Relaxed surfaces of AsSb3O6 (R-3m)

Miller indices refer to the conventional cell with roughly a = 7.8 Å, c = 19.1 Å. A slab's termination, or an adsorbate's site, needn't be the most stable one. Unless it was free, the lattice is the bulk crystal's, which may come from another functional.

A (10-11) slab (4 As, 24 O and 12 Sb atoms), relaxed in r2SCAN+rVV10:
40
Lattice="7.764 0 0 -3.8107 6.7645 0 0 0 24.6101" pbc="T T F"
O -3.375 6.51 7.075
O -1.874 4.049 7.189
O -0.494 6.41 7.189
Sb 1.889 0.974 7.605
Sb 4.032 4.64 7.605
As -0.275 4.698 7.639
Sb 5.875 1.104 7.655
O -0.39 1.915 8.669
O 2.094 6.165 8.669
O 4.449 1.937 8.795
O -0.476 4.816 9.425
O 1.883 0.597 9.54
O 4.357 4.831 9.54
Sb -1.911 5.654 10.545
Sb -0.056 2.12 10.609
As 4.231 2.065 10.574
Sb 2.079 5.773 10.609
O 4.453 0.343 11.028
O 5.84 2.717 11.028
O 7.367 0.232 11.088
O 4.35 1.995 13.522
O -0.499 1.884 13.582
O 2.067 6.275 13.582
Sb 4.009 0.107 14.001
As 7.487 0.162 14.036
Sb 5.828 3.219 14.001
Sb 2.053 3.337 14.065
O 2.071 1.63 15.07
O 3.55 4.16 15.07
O 0.619 4.176 15.185
O 7.268 0.29 15.815
O 4.343 0.312 15.941
O 5.813 2.827 15.941
Sb 5.843 1.123 16.955
Sb 2.064 1.253 17.005
As 0.418 4.293 16.971
Sb 3.875 4.351 17.005
O 0.637 2.581 17.421
O 2.017 4.943 17.421
O 3.518 2.482 17.535

A (11-20) slab (6 As, 36 O and 18 Sb atoms), relaxed in r2SCAN+rVV10:
60
Lattice="7.764 0 0 -0.1426 11.0294 0 0 0 25.7266" pbc="T T F"
Sb 1.899 0.053 7.157
Sb 5.722 10.977 7.157
O 0.431 1.35 7.449
O 7.191 9.679 7.449
O 3.321 1.384 7.587
O 4.301 9.646 7.587
As 3.536 2.526 8.944
Sb 0.082 2.592 8.95
O 1.939 3.315 8.942
O 5.682 7.714 8.942
Sb 7.54 8.437 8.95
As 4.085 8.504 8.944
O 5.905 0.754 8.956
O 1.717 10.276 8.956
O 3.333 1.39 10.328
O 4.288 9.639 10.328
O 0.403 1.328 10.427
O 7.218 9.701 10.427
Sb 1.892 0.067 10.763
Sb 5.729 10.963 10.763
Sb 1.931 5.442 11.052
Sb 5.69 5.587 11.052
O 3.418 4.18 11.388
O 4.204 6.849 11.388
O 0.501 4.103 11.488
O 7.12 6.926 11.488
O 1.892 2.174 12.863
Sb 3.761 2.911 12.863
As 0.279 2.972 12.863
O 5.692 4.784 12.863
O 1.929 6.245 12.863
Sb 3.86 8.118 12.863
As 7.342 8.057 12.863
O 5.73 8.856 12.863
O 0.501 4.103 14.238
O 7.12 6.926 14.238
O 3.418 4.18 14.339
O 4.204 6.849 14.339
Sb 1.931 5.442 14.674
Sb 5.69 5.587 14.674
Sb 1.892 0.067 14.963
Sb 5.729 10.963 14.963
O 0.403 1.328 15.3
O 7.218 9.701 15.3
O 3.333 1.39 15.398
O 4.288 9.639 15.398
O 5.905 0.754 16.771
As 3.536 2.526 16.783
Sb 0.082 2.592 16.777
O 1.939 3.315 16.785
O 5.682 7.714 16.785
Sb 7.54 8.437 16.777
As 4.085 8.504 16.783
O 1.717 10.276 16.771
O 3.321 1.384 18.14
O 4.301 9.646 18.14
O 0.431 1.35 18.278
O 7.191 9.679 18.278
Sb 1.899 0.053 18.569
Sb 5.722 10.977 18.569

A (21-31) slab (10 As, 60 O and 30 Sb atoms), relaxed in r2SCAN+rVV10:
100
Lattice="7.764 0 0 3.6681 17.0016 0 0 0 27.9903" pbc="T T F"
O 0.434 0.962 7.15
Sb 9.537 16.534 7.193
Sb 5.57 16.633 7.171
O 3.323 1.027 7.278
O 11.006 15.341 7.779
O 8.114 15.341 7.918
O 1.94 3.22 8.146
As 3.537 2.454 8.331
Sb 7.847 2.518 8.321
O 5.908 0.735 8.755
O 5.531 16.271 9.108
Sb 3.589 14.48 9.528
As 7.898 14.545 9.503
Sb 1.922 5.793 9.686
Sb 5.698 5.932 9.687
O 4.242 7.267 9.66
O 9.495 13.776 9.683
O 7.127 7.318 9.798
O 3.334 1.677 9.944
O 0.404 1.636 10.053
O 3.42 4.657 10.319
O 8.261 4.591 10.428
O 8.101 15.971 10.586
Sb 5.875 0.356 10.704
Sb 1.894 0.488 10.675
O 5.748 9.507 10.684
O 11.032 16.054 10.67
As 7.347 8.736 10.859
Sb 3.89 8.805 10.852
O 1.951 6.993 11.264
O 5.691 5.549 11.621
Sb 3.756 3.744 12.043
As 8.043 3.806 12.03
O 1.888 3.032 12.21
Sb 5.742 12.053 12.247
Sb 9.5 12.194 12.217
O 8.015 13.502 12.255
O 3.167 13.598 12.335
O 7.146 7.952 12.469
O 4.213 7.897 12.573
O 7.231 10.904 12.864
O 4.312 10.849 12.978
O 8.264 5.232 13.097
O 3.414 5.313 13.197
Sb 1.935 6.627 13.208
Sb 5.711 6.757 13.194
O 9.541 15.791 13.234
As 3.389 15.013 13.415
Sb 7.671 15.074 13.402
O 5.738 13.249 13.827
O 9.505 11.827 14.163
Sb 7.572 10.002 14.588
As 4.089 10.063 14.575
Sb 5.864 1.318 14.797
Sb 1.875 1.447 14.782
O 8.161 2.761 14.794
O 5.701 9.285 14.756
O 3.311 2.843 14.893
O 3.167 14.226 15.012
O 8.012 14.172 15.127
O 7.361 0.177 15.417
O 4.429 0.123 15.521
O 4.312 11.478 15.656
O 7.228 11.574 15.736
Sb 9.501 13.023 15.743
O 1.923 5.043 15.781
Sb 5.743 12.881 15.773
Sb 7.819 4.33 15.947
As 3.532 4.269 15.96
O 5.884 2.525 16.369
O 1.859 1.081 16.727
Sb 3.589 16.271 17.138
As 7.896 16.34 17.131
Sb 1.916 7.586 17.315
Sb 5.7 7.718 17.286
O 4.21 9.022 17.32
O 9.495 15.569 17.307
O 7.141 9.105 17.404
O 3.313 3.483 17.562
O 8.155 3.417 17.671
O 3.406 6.439 17.937
O 8.24 6.397 18.047
O 4.448 0.757 18.192
O 7.333 0.807 18.33
Sb 5.877 2.142 18.304
Sb 1.888 2.281 18.304
O 5.748 11.299 18.307
As 7.345 10.531 18.487
Sb 3.89 10.596 18.463
O 1.948 8.805 18.882
O 5.666 7.34 19.235
Sb 3.728 5.557 19.669
As 8.038 5.62 19.659
O 1.871 4.854 19.844
O 7.129 9.735 20.072
O 4.237 9.735 20.211
O 8.252 7.047 20.712
O 3.377 7.112 20.84
Sb 1.909 8.443 20.82
Sb 5.705 8.542 20.798

A (12-32) slab (10 As, 60 O and 30 Sb atoms), relaxed in r2SCAN+rVV10:
100
Lattice="11.0303 0 0 -5.3646 12.2864 0 0 0 28.9088" pbc="T T F"
O 1.551 12.02 7.202
Sb 5.631 1.235 7.256
O 6.952 2.508 7.981
O 4.278 3.3 8.255
Sb 5.577 4.796 8.435
As 2.673 11.34 8.387
O 8.894 0.545 8.898
O 4.8 0.629 8.943
O 4.241 6.01 9.279
Sb 8.209 2.313 9.504
Sb 3.007 2.518 9.561
O 7.021 7.035 9.629
Sb 5.699 8.531 9.665
O 1.564 11.114 9.776
O 6.372 4.188 10.132
O 2.301 4.291 10.131
O -4.012 9.823 10.391
As 3.099 5.803 10.636
Sb 5.649 0.074 10.653
O 4.344 10.624 10.706
O 6.916 1.578 10.801
Sb 5.616 12.13 10.831
As 8.157 6.399 10.853
O 4.278 2.346 11.057
O -2.075 7.911 11.355
O 4.891 7.997 11.381
O 9.681 1.088 11.722
Sb 5.542 3.654 11.851
O 4.225 5.161 11.89
Sb -2.787 9.68 11.934
Sb 3.041 9.876 11.993
O 1.486 2.143 12.084
Sb 0.165 3.654 12.136
O 7.02 6.167 12.233
O -4.595 11.535 12.54
O 2.357 11.665 12.596
O 1.438 4.943 12.925
As 8.558 0.884 13.113
Sb 5.696 7.408 13.09
O -1.226 5.723 13.19
O 6.971 8.921 13.237
As 2.61 1.481 13.316
Sb 0.045 7.231 13.344
O 4.324 9.705 13.497
O 3.423 3 13.831
O -0.644 3.08 13.85
O -1.276 8.461 14.221
O 9.692 0.211 14.323
Sb 5.631 10.976 14.261
Sb 2.706 4.778 14.432
Sb 8.525 4.942 14.477
O 1.54 9.509 14.586
Sb 0.236 11.03 14.647
O 1.477 1.258 14.687
O 0.845 6.64 15.059
O 7.808 6.72 15.077
O 6.907 0.015 15.412
Sb 0.156 2.489 15.565
As -2.409 8.239 15.593
O 4.26 0.799 15.672
O 1.427 3.997 15.719
Sb 5.535 2.312 15.819
As 2.673 8.836 15.796
O -1.237 4.777 15.984
O 3.51 10.342 16.313
O -0.569 10.472 16.369
O 4.212 3.553 16.676
Sb 0.036 6.066 16.773
O -1.285 7.577 16.825
Sb 2.825 12.131 16.916
Sb 2.988 0.04 16.975
O 7.006 4.559 17.019
Sb 5.689 6.066 17.058
O 1.551 8.632 17.187
O 6.34 1.723 17.528
O 2.276 1.809 17.554
O 6.953 7.374 17.851
As 3.074 3.321 18.056
O 4.316 8.142 18.108
Sb 0.25 9.876 18.077
O 1.522 11.382 18.203
As 8.132 3.917 18.272
Sb 5.582 9.646 18.256
O -1.152 12.184 18.518
O -2.1 5.429 18.778
O 4.859 5.531 18.777
O 4.303 10.892 19.133
Sb 5.532 1.189 19.244
O 4.21 2.685 19.28
Sb -2.806 7.202 19.348
Sb 3.022 7.407 19.404
O 6.99 3.71 19.63
O 6.431 9.09 19.966
O 2.337 9.175 20.011
Sb 5.654 4.924 20.474
As 3.193 10.666 20.522
O 6.953 6.419 20.654
O 4.279 7.212 20.928
Sb 5.6 8.485 21.653
O 4.316 9.986 21.707

A (02-21) slab (8 As, 48 O and 24 Sb atoms), relaxed in r2SCAN+rVV10:
80
Lattice="7.835 0 0 -3.9175 12.8213 0 0 0 28.9562" pbc="T T F"
Sb 3.918 4.622 7.209
O 3.918 2.653 7.355
O 3.918 7.158 7.998
O 2.411 4.846 8.466
O 5.425 4.846 8.466
As 3.918 1.538 8.729
Sb -2.115 7.497 8.757
Sb 2.115 7.497 8.757
O -2.555 9.359 9.303
O 2.555 9.359 9.303
O 2.54 2.203 9.666
O 5.295 2.203 9.666
As 3.918 10.063 10.213
Sb 2.124 4.052 10.266
Sb 5.711 4.052 10.266
Sb 0 10.423 10.442
O 2.448 6.707 10.53
O 5.387 6.707 10.53
O 0 8.417 10.615
O 3.918 4.43 10.992
O 3.918 0.186 11.313
O 3.918 8.985 11.658
O -1.468 10.679 11.746
O 1.468 10.679 11.746
Sb 3.918 6.993 11.834
Sb 2.111 0.542 12.027
Sb 5.724 0.542 12.027
As 0 7.329 12.048
O 2.544 2.408 12.637
O 5.291 2.408 12.637
O -1.375 8.03 12.963
O 1.375 8.03 12.963
Sb -1.806 9.907 13.531
Sb 1.806 9.907 13.531
As 3.918 3.084 13.583
O -1.476 12.554 13.81
O 1.476 12.554 13.81
Sb 0 3.457 13.851
O 0 1.457 13.981
O 0 10.247 14.269
O 0 5.993 14.687
O 3.918 1.961 14.975
O 1.476 3.686 15.147
O 6.359 3.686 15.147
Sb 0 12.783 15.106
As 0 0.334 15.373
Sb -1.806 6.332 15.425
Sb 1.806 6.332 15.425
O -1.375 8.21 15.993
O 1.375 8.21 15.993
O 1.373 1.011 16.319
O 6.462 1.011 16.319
Sb 1.806 2.877 16.929
Sb 6.029 2.877 16.929
As 0 8.911 16.908
Sb 3.918 9.246 17.122
O -1.468 5.56 17.21
O 1.468 5.56 17.21
O 3.918 7.254 17.299
O 0 3.232 17.643
O 3.918 11.809 17.964
O 0 7.822 18.341
O -2.448 9.533 18.426
O 2.448 9.533 18.426
Sb 0 5.816 18.515
As 3.918 6.176 18.743
Sb -2.124 12.187 18.69
Sb 2.124 12.187 18.69
O 1.378 1.215 19.29
O 6.457 1.215 19.29
O 2.555 6.881 19.653
O 5.28 6.881 19.653
As 0 1.88 20.227
Sb -2.115 8.743 20.2
Sb 2.115 8.743 20.2
O -2.411 11.393 20.49
O 2.411 11.393 20.49
O 3.918 9.082 20.958
O 0 0.766 21.601
Sb 3.918 11.617 21.748

A (11-23) slab (8 As, 48 O and 24 Sb atoms), relaxed in r2SCAN+rVV10:
80
Lattice="7.764 0 0 -3.8107 12.9821 0 0 0 30.2996" pbc="T T F"
O 2.098 3.292 7.187
Sb 0.25 3.596 7.819
As 3.686 3.625 7.887
O 3.487 5.351 8.327
O 0.583 5.484 8.278
Sb 2.05 6.297 9.329
Sb -1.74 6.374 9.434
O 3.487 2.866 9.501
O 6.073 4.39 9.476
O 0.58 2.751 9.572
O -1.73 9.173 10.481
O -0.247 6.593 10.722
O 2.02 5.024 10.841
O 4.595 6.537 10.837
Sb 2.05 3.049 10.866
Sb 6.023 3.087 10.963
Sb 4.176 9.474 11.134
As -0.132 9.511 11.195
O -3.239 11.364 11.603
O -0.351 11.224 11.65
O -0.252 3.92 11.977
O 4.595 4.051 11.995
As 4.377 5.773 12.449
Sb 0.089 5.798 12.501
Sb -1.781 12.167 12.67
O -0.333 8.734 12.807
O 2.235 10.259 12.808
Sb 2.202 12.238 12.766
O 4.499 8.682 12.911
O -1.779 6.112 13.168
O 6.022 2.064 13.804
O 3.701 12.461 14.047
Sb -1.77 8.902 14.193
O -1.79 10.885 14.168
O 0.779 12.412 14.168
Sb 2.218 8.969 14.31
As -0.134 2.405 14.518
Sb 4.155 2.374 14.464
O -0.354 4.129 14.971
O 4.494 4.254 14.976
O 3.698 9.802 15.323
O 0.781 9.927 15.329
As 0.561 11.65 15.782
Sb 4.037 11.682 15.836
Sb 5.974 5.087 15.99
O -0.351 1.644 16.131
O 2.218 3.171 16.132
Sb 2.198 5.154 16.107
O 4.49 1.594 16.253
O 2.17 11.992 16.496
O 2.207 7.944 17.132
O 3.692 5.374 17.389
Sb 5.99 1.817 17.534
O 5.957 3.796 17.492
O 0.761 5.322 17.493
Sb 2.209 1.889 17.629
Sb 0.339 8.258 17.798
As 3.815 8.283 17.85
O 3.597 10.005 18.305
O 0.68 10.136 18.323
O 0.779 2.831 18.649
O 3.667 2.692 18.697
As 0.56 4.545 19.105
Sb 4.015 4.581 19.165
Sb 2.169 10.969 19.337
Sb -1.622 11.007 19.433
O 3.597 7.519 19.462
O -1.592 9.032 19.458
O 0.675 7.463 19.577
O 2.158 4.883 19.818
O -0.152 11.305 20.727
O 2.119 9.665 20.824
O -3.06 11.19 20.798
Sb 2.168 7.682 20.865
Sb -1.622 7.759 20.971
O -0.156 8.571 22.022
O 4.705 8.704 21.973
As 4.506 10.431 22.412
Sb 0.178 10.46 22.481
O -1.67 10.763 23.112

A (01-11) slab (10 As, 60 O and 30 Sb atoms), relaxed in r2SCAN+rVV10:
100
Lattice="7.835 0 0 -3.9175 20.1097 0 0 0 28.1496" pbc="T T F"
O 0 15.057 7.212
Sb 0 17.025 7.4
As 0 13.726 8.374
O 0 19.387 8.613
O -1.509 17.028 8.674
O 1.509 17.028 8.674
O 0 7.582 9.3
O -1.376 14.216 9.415
O 1.376 14.216 9.415
Sb -1.803 19.6 9.417
Sb 1.803 19.6 9.417
Sb 0 9.549 9.471
O 2.556 1.229 10.272
O 5.279 1.229 10.272
Sb -1.794 15.942 10.312
Sb 1.794 15.942 10.312
As 0 6.262 10.477
O -1.513 9.569 10.741
O 1.513 9.569 10.741
O 0 11.915 10.716
O -1.471 18.514 11.028
O 1.471 18.514 11.028
O 0 16.19 11.092
As 3.918 1.767 11.292
O 0 0.084 11.413
O 1.377 6.767 11.511
O 6.458 6.767 11.511
Sb -1.81 12.177 11.473
Sb 1.81 12.177 11.473
Sb 0 2.094 11.585
Sb 1.796 8.501 12.386
Sb 6.039 8.501 12.386
O -1.371 13.919 12.373
O 1.371 13.919 12.373
Sb 0 18.577 12.359
O 3.918 0.457 12.527
As 3.918 18.88 12.636
O 0 4.486 12.83
O 1.47 2.117 12.911
O 6.365 2.117 12.911
O -1.479 11.092 13.1
O 1.479 11.092 13.1
O 0 8.761 13.166
As 0 14.439 13.414
O 3.918 12.776 13.539
Sb 1.806 4.717 13.599
Sb 6.029 4.717 13.599
Sb 3.918 14.77 13.736
O -2.544 19.41 13.665
O 2.544 19.41 13.665
Sb 0 11.115 14.413
O 1.374 6.475 14.485
O 6.461 6.475 14.485
Sb 1.806 1.058 14.551
Sb 6.029 1.058 14.551
O 0 13.109 14.611
As 3.918 11.445 14.735
O -2.439 14.793 15.05
O 2.439 14.793 15.05
O 3.918 17.124 14.984
O 1.47 3.658 15.239
O 6.365 3.658 15.239
O 0 1.289 15.319
As 0 7.004 15.514
O 3.918 5.318 15.623
Sb 3.918 7.307 15.79
O 2.547 11.966 15.776
O 5.288 11.966 15.776
Sb -2.121 17.384 15.764
Sb 2.121 17.384 15.764
Sb 0 3.681 16.565
O -2.541 19.117 16.639
O 2.541 19.117 16.639
O 0 5.691 16.737
Sb -2.107 13.708 16.677
Sb 2.107 13.708 16.677
As 3.918 4.008 16.858
O 2.446 7.371 17.121
O 5.389 7.371 17.121
O 3.918 9.695 17.058
O 3.918 13.969 17.433
O -2.405 16.316 17.409
O 2.405 16.316 17.409
As 3.918 19.622 17.672
Sb 2.123 9.943 17.837
Sb 5.712 9.943 17.837
O 2.556 4.546 17.878
O 5.279 4.546 17.878
Sb 2.114 6.285 18.732
Sb 5.721 6.285 18.732
O 2.541 11.669 18.734
O 5.294 11.669 18.734
Sb 3.918 16.336 18.679
O 3.918 18.302 18.85
O 3.918 6.498 19.536
O 2.409 8.857 19.476
O 5.426 8.857 19.476
As 3.918 12.159 19.776
Sb 3.918 8.86 20.75
O 3.918 10.827 20.937

A (01-12) slab (4 As, 24 O and 12 Sb atoms), relaxed in r2SCAN+rVV10:
40
Lattice="7.764 0 0 0 7.835 0 0 0 26.4609" pbc="T T F"
O 5.665 0 7.192
Sb 7.515 0 7.889
As 4.079 0 7.967
O 4.279 1.375 9.104
O 7.185 1.513 9.113
O 7.185 6.322 9.113
O 4.279 6.46 9.104
O 1.696 0 9.721
Sb 5.718 1.796 10.412
Sb 5.718 6.039 10.412
Sb 1.746 1.809 10.524
Sb 1.746 6.026 10.524
O 5.749 0 11.235
O 0.254 1.476 11.79
O 0.254 6.359 11.79
O 3.173 1.37 11.865
O 3.173 6.465 11.865
O 1.742 3.918 12.663
As 3.391 0 13.007
Sb 7.682 0 13.065
Sb 3.607 3.918 13.396
As 0.135 3.918 13.454
O 1.783 0 13.798
O 0.353 2.548 14.596
O 0.353 5.287 14.596
O 3.271 2.442 14.671
O 3.271 5.393 14.671
O 5.54 3.918 15.225
Sb 1.779 2.108 15.937
Sb 1.779 5.727 15.937
Sb 5.571 2.121 16.048
Sb 5.571 5.714 16.048
O 1.83 3.918 16.74
O 4.105 2.405 17.347
O 4.105 5.43 17.347
O 7.011 2.542 17.357
O 7.011 5.293 17.357
As 7.211 3.918 18.493
Sb 3.775 3.918 18.572
O 5.625 3.918 19.268

A (20-25) slab (10 As, 60 O and 30 Sb atoms), relaxed in r2SCAN+rVV10:
100
Lattice="7.835 0 0 -3.9175 16.9458 0 0 0 27.9273" pbc="T T F"
Sb 0 11.547 7.168
O 2.55 10.016 7.273
O 5.285 10.016 7.273
As 3.918 11.17 7.29
O -1.433 12.758 7.737
O 1.433 12.758 7.737
O 3.918 7.606 8.107
Sb 2.125 8.399 8.352
Sb 5.71 8.399 8.352
O 0 10.418 8.82
O 3.918 11.608 9.044
Sb -1.775 13.616 9.457
Sb 1.775 13.616 9.457
Sb 3.918 5.318 9.646
O 0 14.434 9.603
O 1.366 3.763 9.767
O 6.469 3.763 9.767
As 0 4.909 9.786
O 2.447 9.284 10.089
O 5.388 9.284 10.089
O 2.459 6.515 10.253
O 5.376 6.515 10.253
O 0 1.364 10.632
As 0 10.863 10.563
O -1.379 12.018 10.591
O 1.379 12.018 10.591
Sb 3.918 10.469 10.693
Sb 1.795 2.162 10.873
Sb 6.04 2.162 10.873
O 3.918 4.211 11.321
O 0 5.369 11.527
Sb 2.115 7.414 11.981
Sb 5.72 7.414 11.981
O 3.918 8.205 12.181
Sb 3.918 16.057 12.194
O -1.374 14.497 12.296
O 1.374 14.497 12.296
As 0 15.654 12.313
O 1.467 3.063 12.596
O 6.368 3.063 12.596
O 1.463 0.304 12.788
O 6.372 0.304 12.788
As 3.918 4.645 13.065
O 2.542 5.798 13.089
O 5.293 5.798 13.089
Sb 0 4.256 13.193
O 0 12.096 13.225
Sb -1.803 12.888 13.413
Sb 1.803 12.888 13.413
O 3.918 14.958 13.867
O 0 16.087 14.06
Sb 1.803 1.21 14.515
Sb 6.032 1.21 14.515
O 0 2.002 14.702
Sb 0 9.842 14.735
O 2.542 8.3 14.838
O 5.293 8.3 14.838
As 3.918 9.453 14.863
O -1.463 13.794 15.14
O 1.463 13.794 15.14
O -1.467 11.036 15.332
O 1.467 11.036 15.332
As 3.918 15.39 15.614
O -2.544 16.548 15.631
O 2.544 16.548 15.631
O 3.918 5.894 15.746
Sb 0 14.987 15.734
Sb 2.115 6.684 15.946
Sb 5.72 6.684 15.946
O 0 8.729 16.4
O 3.918 9.887 16.607
Sb -1.795 11.936 17.055
Sb 1.795 11.936 17.055
Sb 3.918 3.629 17.234
O 1.379 2.08 17.336
O 6.456 2.08 17.336
O 0 12.734 17.296
As 0 3.236 17.364
O 2.459 7.583 17.674
O 5.376 7.583 17.674
O 2.447 4.815 17.839
O 5.388 4.815 17.839
As 0 9.189 18.142
O -1.366 10.335 18.161
O 1.366 10.335 18.161
Sb 3.918 8.78 18.282
O 3.918 16.61 18.324
Sb 1.775 0.482 18.47
Sb 6.06 0.482 18.47
O 3.918 2.49 18.884
O 0 3.68 19.107
Sb 2.125 5.699 19.575
Sb 5.71 5.699 19.575
O 3.918 6.492 19.82
O 1.433 1.34 20.19
O 6.402 1.34 20.19
As 3.918 2.929 20.638
O 2.55 4.082 20.654
O 5.285 4.082 20.654
Sb 0 2.551 20.76

A (10-14) slab (6 As, 36 O and 18 Sb atoms), relaxed in r2SCAN+rVV10:
60
Lattice="7.835 0 0 0 11.0303 0 0 0 25.74" pbc="T T F"
Sb 0 8.222 7.16
As 3.918 7.876 7.364
O 1.434 9.531 7.434
O 6.401 9.531 7.434
O 2.551 6.749 7.619
O 5.284 6.749 7.619
O 0 0.565 8.862
Sb 1.774 10.766 8.908
Sb 6.061 10.766 8.908
O 3.918 4.598 8.997
Sb 2.124 5.431 9.046
Sb 5.711 5.431 9.046
O 0 7.505 9.029
O 3.918 8.712 8.967
O 1.379 9.473 10.38
O 6.456 9.473 10.38
O 2.448 6.697 10.526
O 5.387 6.697 10.526
As 0 8.343 10.621
Sb 3.918 7.991 10.835
Sb 3.918 2.756 11.025
As 0 2.385 11.231
O 2.454 4.05 11.335
O 5.381 4.05 11.335
O 1.373 1.253 11.474
O 6.462 1.253 11.474
O 0 3.201 12.835
Sb 2.114 5.322 12.812
Sb 5.721 5.322 12.812
O 3.918 6.137 12.815
O 3.918 2.064 12.905
O 0 10.158 12.925
Sb 1.803 10.972 12.928
Sb 6.032 10.972 12.928
O 2.544 4.012 14.266
O 5.291 4.012 14.266
O 1.464 1.214 14.405
O 6.371 1.214 14.405
As 3.918 2.879 14.509
Sb 0 2.509 14.715
Sb 0 8.303 14.905
As 3.918 7.952 15.119
O 1.47 9.598 15.214
O 6.365 9.598 15.214
O 2.538 6.821 15.36
O 5.297 6.821 15.36
O 0 0.667 16.743
O 3.918 8.79 16.711
Sb 1.794 10.863 16.694
Sb 6.041 10.863 16.694
Sb 2.144 5.529 16.832
Sb 5.691 5.529 16.832
O 0 7.582 16.773
O 3.918 4.699 16.878
O 1.366 9.545 18.121
O 6.469 9.545 18.121
O 2.484 6.764 18.306
O 5.351 6.764 18.306
As 0 8.419 18.376
Sb 3.918 8.072 18.58

A (01-15) slab (8 As, 48 O and 24 Sb atoms), relaxed in r2SCAN+rVV10:
80
Lattice="7.835 0 0 3.9175 12.9502 0 0 0 28.5662" pbc="T T F"
As 7.835 7.076 7.211
O 7.835 8.847 7.194
O 7.835 4.212 7.782
O 6.46 6.783 8.332
O 9.21 6.783 8.332
Sb 1.779 3.922 8.537
Sb 6.056 3.922 8.537
Sb 7.835 10.229 8.598
O 1.448 2.038 8.98
O 6.387 2.038 8.98
O 6.324 9.414 9.579
O 9.346 9.414 9.579
Sb 7.835 1.21 9.999
Sb 6.039 7.529 10.126
Sb 9.631 7.529 10.126
As 3.918 1.208 10.445
O 3.918 3.004 10.44
O 6.458 4.636 10.365
O 9.212 4.636 10.365
O 7.835 7.205 10.884
O 7.835 11.209 11.082
O 7.835 2.53 11.499
As 7.835 4.328 11.483
O 2.545 0.911 11.575
O 5.29 0.911 11.575
Sb 6.028 10.89 11.824
Sb 9.642 10.89 11.824
Sb 3.918 4.367 11.908
O 6.361 9.009 12.346
O 9.309 9.009 12.346
O 2.44 3.512 12.906
O 5.395 3.512 12.906
Sb 2.113 1.623 13.395
Sb 5.722 1.623 13.395
Sb 7.835 8.169 13.368
O 6.463 11.626 13.637
O 9.207 11.626 13.637
As 3.918 8.194 13.803
O 3.918 9.988 13.755
O 3.918 1.283 14.132
O 3.918 5.314 14.434
O 7.835 9.559 14.811
As 7.835 11.353 14.763
O 2.546 7.922 14.929
O 5.289 7.922 14.929
Sb 2.113 4.974 15.171
Sb 5.722 4.974 15.171
Sb 3.918 11.378 15.199
O 2.44 3.085 15.66
O 5.395 3.085 15.66
O 5.392 10.538 16.22
O 10.278 10.538 16.22
Sb 3.918 2.23 16.658
Sb 5.725 8.658 16.742
Sb 9.945 8.658 16.742
O 2.545 5.687 16.991
O 5.29 5.687 16.991
As 7.835 2.269 17.083
O 7.835 4.067 17.067
O 3.918 8.339 17.484
O 3.918 12.343 17.682
O 3.918 3.594 18.126
As 3.918 5.39 18.121
O 1.377 1.961 18.202
O 6.458 1.961 18.202
Sb 5.713 12.019 18.44
Sb 9.957 12.019 18.44
Sb 7.835 5.387 18.568
O 5.429 10.134 18.987
O 10.241 10.134 18.987
O 1.448 4.559 19.586
O 6.387 4.559 19.586
Sb 1.779 2.676 20.029
Sb 6.056 2.676 20.029
Sb 3.918 9.318 19.968
O 5.292 12.765 20.234
O 10.378 12.765 20.234
O 7.835 2.386 20.785
O 3.918 10.701 21.372
As 3.918 12.472 21.355

A (10-17) slab (10 As, 60 O and 30 Sb atoms), relaxed in r2SCAN+rVV10:
100
Lattice="7.835 0 0 -3.9175 17.0436 0 0 0 27.9853" pbc="T T F"
O 1.435 5.818 7.14
O 6.4 5.818 7.14
Sb 0 4.484 7.173
As 3.918 4.198 7.448
O 2.552 3.159 7.954
O 5.283 3.159 7.954
O 0 8.151 8.051
Sb 1.774 7.361 8.288
Sb 6.061 7.361 8.288
O 3.918 5.378 8.816
O 0 4.217 9.158
Sb 2.123 2.205 9.644
Sb 5.712 2.205 9.644
O -2.478 12.153 9.624
O 2.478 12.153 9.624
Sb 3.918 10.828 9.654
O 3.918 1.382 9.788
As 0 10.494 9.92
O -1.379 6.445 10.021
O 1.379 6.445 10.021
O -1.375 9.444 10.426
O 1.375 9.444 10.426
As 0 5.4 10.515
O 3.918 14.478 10.548
O 2.448 3.775 10.796
O 5.387 3.775 10.796
Sb 3.918 5.107 10.8
Sb -2.142 13.686 10.79
Sb 2.142 13.686 10.79
O 0 11.655 11.302
O 3.918 10.536 11.629
Sb -1.803 8.495 12.136
Sb 1.803 8.495 12.136
Sb 3.918 0.056 12.17
O 2.453 1.386 12.184
O 5.382 1.386 12.184
O 0 7.707 12.336
As 3.918 16.786 12.449
O -2.539 12.754 12.509
O 2.539 12.754 12.509
O -2.545 15.735 12.94
O 2.545 15.735 12.94
As 3.918 11.704 12.998
O 3.918 3.755 13.152
Sb 2.114 2.962 13.331
Sb 5.721 2.962 13.331
O -1.474 10.077 13.278
O 1.474 10.077 13.278
Sb 0 11.396 13.288
O 0 0.898 13.827
O 0 16.851 14.158
Sb 0 6.354 14.697
O -1.474 7.672 14.708
O 1.474 7.672 14.708
Sb -2.114 14.787 14.654
Sb 2.114 14.787 14.654
O 3.918 13.994 14.833
O 2.545 2.014 15.046
O 5.29 2.014 15.046
As 3.918 6.045 14.987
As 3.918 0.963 15.536
O 2.539 4.995 15.476
O 5.296 4.995 15.476
O 0 10.042 15.649
Sb 0 0.65 15.815
Sb -1.803 9.254 15.85
Sb 1.803 9.254 15.85
O -2.453 16.363 15.801
O 2.453 16.363 15.801
O 3.918 7.213 16.357
O 0 6.094 16.683
Sb 2.142 4.064 17.195
Sb 5.693 4.064 17.195
Sb 3.918 12.642 17.186
O -2.448 13.974 17.189
O 2.448 13.974 17.189
O 3.918 3.271 17.438
As 0 12.35 17.471
O -1.375 8.305 17.559
O 1.375 8.305 17.559
O -1.379 11.304 17.964
O 1.379 11.304 17.964
As 0 7.255 18.066
O 3.918 16.367 18.197
Sb 3.918 6.922 18.331
Sb -2.123 15.544 18.341
Sb 2.123 15.544 18.341
O 2.478 5.596 18.361
O 5.357 5.596 18.361
O 0 13.532 18.827
O 3.918 12.371 19.169
Sb -1.774 10.388 19.698
Sb 1.774 10.388 19.698
O 0 9.598 19.934
O -2.552 14.59 20.032
O 2.552 14.59 20.032
As 3.918 13.551 20.538
O -1.435 11.931 20.845
O 1.435 11.931 20.845
Sb 0 13.265 20.812
